Relaxed structures: amorphous Hf59Nb23Bi18 oxide

A learned potential made each cell by melting and quenching, and DFT then relaxed it at 0 K.

A cell of the glass, with its volume free (Bi6Hf20Nb8O69), relaxed in r2SCAN+rVV10:
103
Lattice="11.1986 0 0 0 11.1986 0 0 0 11.1986" pbc="T T T"
O 2.192 0.093 0.008
O 7.617 2.278 0.028
O 4.795 4.715 0.417
O 10.361 6.118 0.398
O 9.663 8.44 0.399
O 4.173 9.784 0.387
Hf 0.426 1.095 0.509
O 2.089 4.701 0.45
Hf 5.623 2.762 0.585
Hf 8.351 6.855 0.799
O 5.647 0.623 0.961
O 3.709 2.23 0.956
Hf 8.767 3.56 1.025
O 3.945 7.1 0.982
Nb 3.732 0.369 1.19
O 8.138 10.537 1.245
O 11.022 10.616 1.356
O 9.83 1.934 1.623
O 6.345 6.699 1.596
Bi 6.178 9.272 1.581
Nb 3.271 5.559 1.666
O 10.881 4.103 1.763
Nb 9.718 9.577 2.013
O 6.841 3.517 2.101
O 8.564 5.337 2.249
O 1.227 1.612 2.31
O 8.344 8.073 2.513
O 1.907 5.886 2.906
Bi 10.883 6.005 2.945
O 11.184 8.517 2.937
O 3.415 10.884 2.908
O 4.52 5.079 3.14
Hf 6.62 5.325 3.064
Hf 10.855 2.572 3.33
O 6.078 8.979 3.761
O 3.864 2.252 3.873
O 9.252 10.083 3.922
Hf 2.332 0.991 4.116
O 0.702 10.912 4.173
O 10.633 4.355 4.394
O 9.506 1.732 4.597
O 7.176 6.607 4.593
Hf 7.951 8.488 4.62
O 1.197 2.564 4.709
Bi 4.112 8.402 4.669
Nb 0.272 9.214 4.715
Hf 4.229 3.837 4.88
O 6.188 4.476 5.028
O 9.891 7.757 5.127
O 1.864 8.557 5.314
Hf 9.056 0.159 5.719
O 7.504 10.039 5.837
Hf 0.849 4.201 5.922
O 4.657 10.004 5.907
O 2.8 4.71 5.96
O 2.545 0.553 6.102
Bi 7.897 3.168 6.238
O 10.547 10.023 6.312
O 7.164 1.13 6.409
O 0.402 6.049 6.42
O 4.738 7.004 6.353
O 4.754 2.812 6.498
Hf 6.579 6.059 6.544
O 7.811 7.75 6.813
Nb 5.917 10.892 6.934
O 8.63 5.347 6.987
Hf 9.981 6.924 6.971
O 0.12 3.333 7.468
O 9.6 0.73 7.603
O 6.502 4.246 7.657
Nb 2.676 0.572 7.916
Bi 3.056 6.642 7.855
O 4.745 0.748 7.964
O 11.056 8.186 8.118
O 8.584 2.991 8.311
Nb 4.56 3.219 8.309
O 0.826 0.717 8.441
O 6.332 9.786 8.358
Hf 10.719 10.27 8.399
O 2.889 2.402 8.599
O 2.82 10.01 8.562
O 6.487 6.441 8.729
Hf 10.416 2.25 8.808
O 4.092 5.019 8.754
Hf 7.552 8.265 8.817
Hf 8.104 4.861 9.035
O 9.117 6.752 9.151
O 8.991 9.586 9.174
O 0.565 5.705 9.437
O 3.995 7.612 9.59
O 5.569 2.691 9.767
O 0.561 9.624 10.018
Hf 11.005 7.681 10.166
O 10.028 0.727 10.277
O 9.631 3.913 10.323
O 0.599 2.733 10.432
Hf 2.617 9.174 10.423
Bi 7.92 0.286 10.505
Hf 5.389 6.427 10.696
O 6.929 7.989 10.793
Nb 0.37 4.628 10.9
O 7.427 5.236 10.929
O 1.582 7.594 11.014

A cell of the glass, with its volume free (Bi6Hf20Nb8O69), relaxed in r2SCAN+rVV10:
103
Lattice="11.1042 0 0 0 11.1042 0 0 0 11.1042" pbc="T T T"
Nb 5.532 7.817 0.147
O 5.62 9.897 0.067
O 7.331 7.787 0.245
Hf 2.299 0.229 0.259
Hf 8.603 4.525 0.292
O 6.625 1.236 0.512
O 10.15 8.22 0.597
O 4.976 3.866 0.837
O 2.339 4.035 0.778
O 1.369 7.144 0.836
Nb 10.565 1.951 0.866
O 3.999 0.906 1.138
O 4.123 6.432 1.069
O 9.225 0.68 1.29
O 7.17 5.408 1.394
O 0.784 0.431 1.61
O 10.052 5.406 1.709
Hf 8.979 9.692 1.661
O 8.789 3.065 1.776
Nb 11.004 7.071 1.988
O 4.971 8.398 1.985
Hf 2.863 7.801 2.118
Hf 5.136 10.457 2.124
O 0.257 2.94 2.246
O 2.979 9.97 2.243
Hf 7.502 1.527 2.361
Nb 5.731 4.817 2.389
O 7.275 10.388 2.361
Hf 2.053 3.941 2.737
O 9.125 8.007 2.837
O 1.751 5.951 3.003
O 0.953 8.391 3.054
O 5.693 1.004 3.185
O 6.584 3.371 3.157
O 10.053 10.466 3.325
O 3.969 4.129 3.353
O 2.58 1.856 3.498
Bi 1.503 10.964 3.538
Bi 9.824 4.085 3.627
O 5.76 6.176 3.728
O 8.688 1.633 4.11
O 10.693 6.415 4.119
O 3.276 7.632 4.122
O 5.105 9.795 4.34
Bi 4.427 2.288 4.437
O 0.958 3.828 4.647
O 8.248 5.324 4.716
Hf 8.877 7.223 4.698
Hf 1.366 7.257 4.836
Nb 9.308 0.029 4.89
Hf 5.139 7.743 4.875
O 7.146 8.171 5.344
O 1.507 9.348 5.492
O 9.659 9.164 5.607
Bi 6.364 4.601 5.831
O 7.649 10.784 5.822
O 10.705 0.347 6.079
Hf 5.61 10.474 6.176
O 2.181 6.034 6.345
O 3.661 3.538 6.391
Hf 1.719 4.072 6.405
O 5.096 6.263 6.379
O 0.202 7.53 6.524
O 4.203 0.645 6.645
O 8.915 6.953 6.767
O 4.933 8.69 6.792
Nb 0.286 9.499 6.894
Hf 8.133 8.981 7.076
O 6.061 2.722 7.195
O 0.141 4.91 7.534
O 8.931 3.466 7.645
O 1.827 2.492 7.751
O 7.078 5.248 7.794
Hf 3.978 2.219 7.96
Hf 9.252 5.476 8.012
O 6.679 10.22 8.045
Nb 1.179 6.623 8.122
O 1.785 8.442 8.083
O 1.034 10.786 8.131
Hf 5.714 6.9 8.23
O 9.731 9.25 8.274
Bi 0.015 1.567 8.454
Nb 7.432 2.734 8.549
O 7.427 7.847 8.645
Bi 3.337 9.815 8.747
O 8.344 1.17 9.034
O 10.684 6.934 9.051
O 5.727 1.39 9.192
O 2.489 5.857 9.205
O 4.203 3.551 9.483
O 4.698 8.246 9.466
O 3.294 1.102 9.753
Hf 6.986 10.965 9.921
O 8.766 5.901 9.954
Hf 9.093 8.029 9.974
O 5.425 6.08 10.056
O 7.22 3.553 10.204
O 0.627 1.244 10.493
O 10.067 3.211 10.641
Hf 3.599 5.046 10.714
O 2.522 9.544 10.686
O 8.52 9.907 10.689
Hf 4.911 2.13 10.922

A cell of the glass, with its volume free (Bi6Hf20Nb8O69), relaxed in r2SCAN+rVV10:
103
Lattice="11.2169 0 0 0 11.2169 0 0 0 11.2169" pbc="T T T"
O 0.623 4.501 0.127
O 1.545 1.253 0.391
O 3.096 3.759 0.654
Hf 2.535 8.433 0.653
O 10.495 6.767 0.815
O 8.692 2.397 0.881
Nb 8.651 6.533 1.048
O 3.427 10.179 1.129
O 4.579 1.252 1.237
Hf 1.904 5.319 1.427
O 10.806 11.172 1.402
Nb 6.983 9.219 1.452
O 7.399 11.031 1.482
O 8.878 8.578 1.603
O 6.84 7.136 1.703
O 3.097 6.933 1.835
O 0.102 3.037 2.221
O 8.384 5.022 2.16
O 1.1 8.66 2.179
Hf 3.777 2.793 2.398
Nb 0.545 1.239 2.535
Hf 9.244 3.182 2.557
O 5.534 9.299 2.634
Hf 10.495 9.433 2.569
O 2.44 1.024 2.774
Hf 4.47 10.978 2.806
O 5.583 3.327 2.986
O 0.728 5.82 3.012
O 2.541 4.157 3.149
Bi 6.413 5.714 3.373
O 9.916 1.489 3.639
O 0.467 10.838 3.8
O 6.227 0.439 3.856
O 9.108 10.011 3.998
O 7.808 3.193 4.11
Bi 1.51 7.544 4.053
O 4.139 1.704 4.223
O 10.651 8.133 4.227
O 10.079 4.118 4.296
O 3.448 10.221 4.331
Hf 0.896 4.252 4.437
O 7.814 6.767 4.431
Nb 6.145 2.138 4.54
O 1.018 2.071 4.607
Hf 2.351 0.55 5.028
O 4.248 6.353 4.971
Hf 10.174 0.057 5.199
Hf 8.777 8.241 5.26
O 8.154 1.209 5.478
O 0.905 5.988 5.555
O 6.91 9.17 5.553
Nb 9.294 2.971 5.651
O 5.586 4.102 5.727
O 2.476 3.865 5.835
Bi 4.683 8.591 5.834
Nb 3.813 5.03 6.21
O 0.841 10.801 6.295
O 5.874 1.637 6.446
Hf 7.098 10.97 6.422
O 10.213 1.568 6.613
O 10.993 3.958 6.599
O 9.088 10.095 6.614
O 3.127 1.075 6.791
O 8.158 3.718 6.844
O 9.317 7.218 6.865
O 2.824 9.171 6.915
O 5.205 10.394 7.263
Bi 0.937 2.254 7.486
Hf 0.661 5.675 7.525
O 2.72 6.192 7.457
Nb 6.346 3.879 7.621
O 4.51 4.46 7.941
O 4.976 7.658 7.878
Nb 1.425 9.706 7.922
Hf 4.625 1.139 8.107
O 0.841 7.903 8.287
O 6.961 5.44 8.363
O 7.35 11.129 8.414
O 7.4 8.486 8.468
Hf 8.51 6.755 8.622
O 10.901 10.446 8.624
O 1.497 4.164 8.665
Hf 8.954 9.933 8.73
O 6.08 2.522 8.847
O 10.437 5.93 8.949
Hf 5.583 9.25 9.064
Bi 3.873 6.409 9.309
O 2.108 10.75 9.405
O 3.312 1.993 9.536
O 0.211 1.85 9.551
O 4.901 11.117 9.727
O 9.507 8.266 9.752
Hf 0.021 7.343 10.247
O 3.946 8.443 10.182
Hf 1.613 3.132 10.424
O 9.256 11.14 10.39
Hf 0.123 0.002 10.514
O 8.134 6.074 10.621
O 1.931 6.702 10.767
Hf 3.418 0.482 10.949
O 0.742 9.181 10.915
O 6.534 9.181 10.903
Bi 7.538 1.092 10.989

A cell of the glass, with its volume free (Bi7Hf20Nb7O68), relaxed in r2SCAN+rVV10:
102
Lattice="11.4276 0 0 0 11.4276 0 0 0 11.4276" pbc="T T T"
Hf 9.158 7.712 0.012
O 1.216 1.226 0.435
O 11.074 9.076 0.398
Nb 4.959 1.088 0.54
O 9.083 11.195 0.491
O 7.591 9.116 0.649
Hf 1.707 3.161 0.776
O 2.908 4.789 0.805
O 7.62 6.604 0.878
O 4.782 8.768 0.85
Hf 11.163 11.278 0.863
O 3.549 2.387 0.986
O 5.351 5.958 1.035
O 6.085 2.35 1.105
Nb 4.63 4.17 1.226
O 1.857 8.113 1.262
Hf 3.167 9.751 1.633
Hf 6.22 7.729 1.845
O 9.756 7.586 2.033
O 4.476 0.026 2.111
O 10.636 1.386 2.226
Nb 8.349 10.236 2.19
O 1.263 10.551 2.22
Hf 0.151 8.555 2.425
O 10.26 4.16 2.743
O 10.182 10.18 2.681
O 1.397 3.187 2.769
O 7.516 0.207 2.911
O 4.775 4.084 3.018
O 7.321 8.919 3.135
Nb 11.212 2.625 3.438
O 5.383 6.983 3.526
Bi 9.671 5.988 3.599
O 0.166 6.849 3.576
O 3.356 9.639 3.597
Bi 5.504 11.299 4.122
O 0.588 9.182 4.4
Hf 1.894 10.783 4.378
O 2.586 7.174 4.63
O 0.808 1.146 4.67
O 5.97 1.853 4.659
O 3.486 0.598 4.997
Bi 4.512 3.249 5.014
Nb 4.364 7.389 5.01
O 10.661 3.071 5.281
Bi 9.642 9.716 5.439
O 6.2 4.503 5.543
O 5.061 9.009 5.527
Hf 0.787 7.4 5.57
O 10.917 5.873 5.762
O 2.212 10.199 6.34
O 10.384 0.031 6.352
Hf 0.152 1.599 6.604
O 4.551 6.298 6.565
O 7.006 7.374 6.642
O 10.954 8.609 6.706
O 8.076 10.01 6.835
Hf 10.353 4.363 6.926
Nb 6.72 5.573 6.937
Hf 3.641 0.39 7.023
O 5.507 11.168 6.976
O 8.46 4.899 7.112
Hf 6.251 9.28 7.203
Bi 7.953 1.387 7.315
O 4.137 2.266 7.283
O 2.098 7.266 7.261
O 0.932 3.54 7.37
O 9.936 2.4 7.648
O 1.554 0.875 7.918
O 4.312 8.581 8.041
Hf 2.231 9.11 8.03
O 6.75 2.73 8.401
O 3.351 4.539 8.51
O 5.793 5.312 8.591
Hf 3.764 6.573 8.583
O 10.928 5.046 8.746
Bi 10.416 10.191 8.66
O 3.32 10.728 8.856
Hf 4.917 3.116 8.962
O 8.457 0.377 9.106
Nb 1.464 4.256 9.092
O 0.586 8.789 9.197
O 6.423 9.497 9.219
O 1.873 6.065 9.702
O 2.216 2.72 9.937
O 9.064 9.087 9.92
Hf 2.085 0.669 10.005
O 8.337 6.297 9.998
O 2.866 8.28 9.96
O 4.413 1.518 10.082
O 5.144 7.263 10.052
Hf 4.604 9.394 10.17
O 0.185 11.269 10.213
Hf 7.728 10.569 10.442
Bi 9.823 4.681 10.493
Hf 6.404 5.889 10.642
O 5.484 4.097 10.761
Hf 1.08 7.684 10.813
O 0.436 4.018 10.876
O 10.803 6.509 11.123
O 5.889 11.014 11.141
O 3.176 10.789 11.301

A cell of the glass, with its volume free (Bi6Hf20Nb8O69), relaxed in r2SCAN+rVV10:
103
Lattice="11.1534 0 0 0 11.1534 0 0 0 11.1534" pbc="T T T"
O 1.814 10.42 0.025
O 11.006 8.564 0.113
Bi 8.84 8.371 0.168
Bi 0.804 1.195 0.277
Hf 4.445 1.382 0.544
O 7.548 3.805 0.493
Bi 6.009 5.326 0.603
O 4.08 8.816 0.592
Bi 1.707 7.341 0.679
O 4.6 3.462 0.838
Nb 7.579 0.58 0.86
O 10.03 3.802 1.029
O 11.098 6.139 1.25
O 9.034 10.539 1.348
O 5.907 10.84 1.286
O 2.399 5.324 1.563
O 7.066 7.865 1.878
Nb 0.533 4.368 2.034
Hf 5.385 8.959 2.058
O 1.658 2.884 2.23
O 3.555 1.004 2.304
O 7.812 1.732 2.31
Hf 8.515 3.602 2.266
O 4.625 6.856 2.402
O 9.633 8.22 2.574
O 7.504 5.224 2.745
O 10.902 0.555 2.81
O 1.894 7.743 2.931
Bi 2.399 10.234 2.97
Nb 9.652 10.231 3.242
O 10.388 3.574 3.431
Hf 8.084 7.036 3.434
Nb 3.28 6.151 3.454
O 7.52 10.113 3.519
O 4.307 9.537 3.56
O 3.613 4.372 3.732
O 1.059 5.511 3.746
Hf 3.069 2.386 3.796
Hf 0.047 7.495 3.856
O 0.182 9.517 4.018
O 9.721 6.036 4.071
O 2.054 0.584 4.546
O 9.329 0.258 4.738
Hf 0.019 1.319 4.728
O 4.719 2.205 4.771
O 8.973 8.721 5.02
O 7.073 6.619 5.118
O 3.757 6.95 5.062
O 1.45 2.948 5.152
Hf 10.935 4.702 5.188
Nb 7.468 10.423 5.405
O 10.135 2.763 5.789
O 6.683 0.855 5.911
O 0.069 7.149 5.868
O 6.148 9.218 6.014
O 3.077 9.509 6.167
Hf 5.677 2.636 6.429
O 0.323 0.258 6.451
O 7.097 4.02 6.53
Hf 4.5 8.112 6.556
O 1.246 5.039 6.664
O 9.516 4.962 6.746
Nb 7.478 5.904 6.726
Nb 2.124 11.002 6.794
Hf 9.733 8.627 6.924
O 3.087 1.446 7.021
O 4.217 4 6.954
O 8.579 10.359 7.113
Hf 2.249 3.349 7.197
O 5.827 6.515 7.449
Nb 9.832 3.239 7.635
O 8.563 7.204 7.556
O 0.492 8.788 7.615
O 3.268 6.78 7.671
Hf 1.254 6.86 7.701
O 8.599 1.86 8.071
O 0.4 2.864 8.134
O 5.947 2.083 8.387
O 4.675 8.978 8.489
Bi 5.858 10.958 8.477
Hf 4.454 5.343 8.553
O 2.164 10.567 8.599
Hf 9.05 0.085 9.025
O 2.797 4.136 8.991
O 9.658 9.257 9.08
O 0.148 6.153 9.17
O 9.098 4.067 9.298
O 6.164 4.618 9.51
O 10.945 0.32 9.641
O 2.014 8.107 9.553
Hf 0.482 9.525 9.587
Hf 7.338 2.948 9.73
Hf 3.453 9.502 9.994
O 7.394 10.539 9.982
O 4.459 0.103 10.069
O 3.981 5.801 10.488
O 8.717 1.452 10.639
Hf 10.248 5.2 10.563
O 2.716 2.031 10.842
O 6.302 1.734 11.012
O 8.672 6.3 11.008
O 0.875 4.089 11.091
Hf 2.885 4.132 11.055

A cell of the glass, with its volume free (Bi6Hf20Nb8O69), relaxed in r2SCAN+rVV10:
103
Lattice="11.1225 0 0 0 11.1225 0 0 0 11.1225" pbc="T T T"
O 7.645 6.573 0.114
O 5.821 8.482 0.226
Nb 5.85 6.259 0.314
Hf 6.495 2.512 0.39
O 5.772 4.43 0.388
O 0.701 5.562 0.442
Hf 3.87 9.001 0.493
O 2.305 10.98 0.591
O 1.764 8.193 0.719
O 8.679 2.347 0.777
O 4.036 6.896 0.948
O 10.918 10.482 0.946
O 4.614 1.809 1.003
O 10.088 7.286 0.967
Hf 9.45 9.119 1.606
Nb 0.799 6.837 1.803
O 8.481 10.805 2.226
Hf 1.505 10.192 2.287
O 5.997 6.367 2.39
O 6.504 2.412 2.476
Bi 9.636 1.533 2.578
O 3.374 8.992 2.561
O 0.203 8.707 2.73
O 3.091 2.956 2.795
O 8.472 5.831 2.826
O 2.217 5.899 2.758
Hf 4.589 1.518 3.02
Hf 4.103 6.944 3.037
O 5.425 10.754 3.051
O 8.165 8.483 3.158
O 10.865 6.362 3.326
O 0.454 0.269 3.452
O 8.978 3.498 3.592
O 2.952 0.152 3.687
Hf 7.244 10.27 3.807
Nb 7.249 6.68 3.899
Nb 2.552 4.208 3.989
O 5.595 8.145 4.114
O 0.496 4.14 4.165
Nb 9.852 5.079 4.205
O 4.094 5.278 4.207
O 8.176 0.971 4.31
Hf 7.024 3.057 4.363
Hf 4.158 9.741 4.624
O 5.235 2.268 4.748
O 6.777 5.034 4.728
O 2.895 7.857 4.688
Hf 1.412 0.665 5.184
O 2.229 2.587 5.242
O 8.946 6.572 5.245
Bi 10.286 8.636 5.22
O 5.834 10.599 5.494
O 10.883 1.91 5.623
O 8.121 9.619 5.608
O 2.159 4.993 5.932
O 0.062 10.459 6.019
O 7.906 2.688 6.125
O 0.481 6.841 6.106
O 9.969 4.499 6.161
Nb 2.468 6.892 6.227
O 2.897 10.703 6.172
Bi 9.187 0.748 6.336
Hf 0.687 3.591 6.302
O 6.573 7.156 6.606
O 4.437 8.717 6.562
Hf 6.45 9.155 6.831
O 3.984 6.11 7.239
O 9.714 8.219 7.295
Hf 9.962 6.212 7.372
Bi 5.562 1.538 7.535
O 5.993 3.949 7.582
O 2.054 8.131 7.606
Nb 5.768 5.836 7.685
O 1.334 2.289 7.814
Hf 8.047 3.566 7.919
O 8.137 5.54 7.997
Hf 3.342 9.751 7.953
O 7.603 1.298 8.19
O 0.447 4.787 8.256
O 5.34 10.385 8.302
O 9.855 2.811 8.562
O 7.539 9.203 8.56
O 2.394 0.107 9.13
Hf 9.482 8.892 9.192
Nb 0.76 3.132 9.298
O 9.899 10.926 9.264
O 5.587 6.358 9.439
O 10.054 6.825 9.39
O 5.073 2.029 9.553
O 0.411 9.028 9.615
Bi 1.617 7.262 9.749
O 3.347 8.583 9.71
O 7.634 3.238 9.879
Hf 8.943 1.552 10.008
Hf 6.549 9.98 10.205
O 2.312 2.924 10.278
Hf 0.661 10.919 10.279
Hf 3.563 1.258 10.544
O 11.064 1.748 10.488
O 7.212 0.632 10.774
O 4.707 10.651 10.822
O 8.484 9.229 10.953
Bi 9.45 5.546 11.052
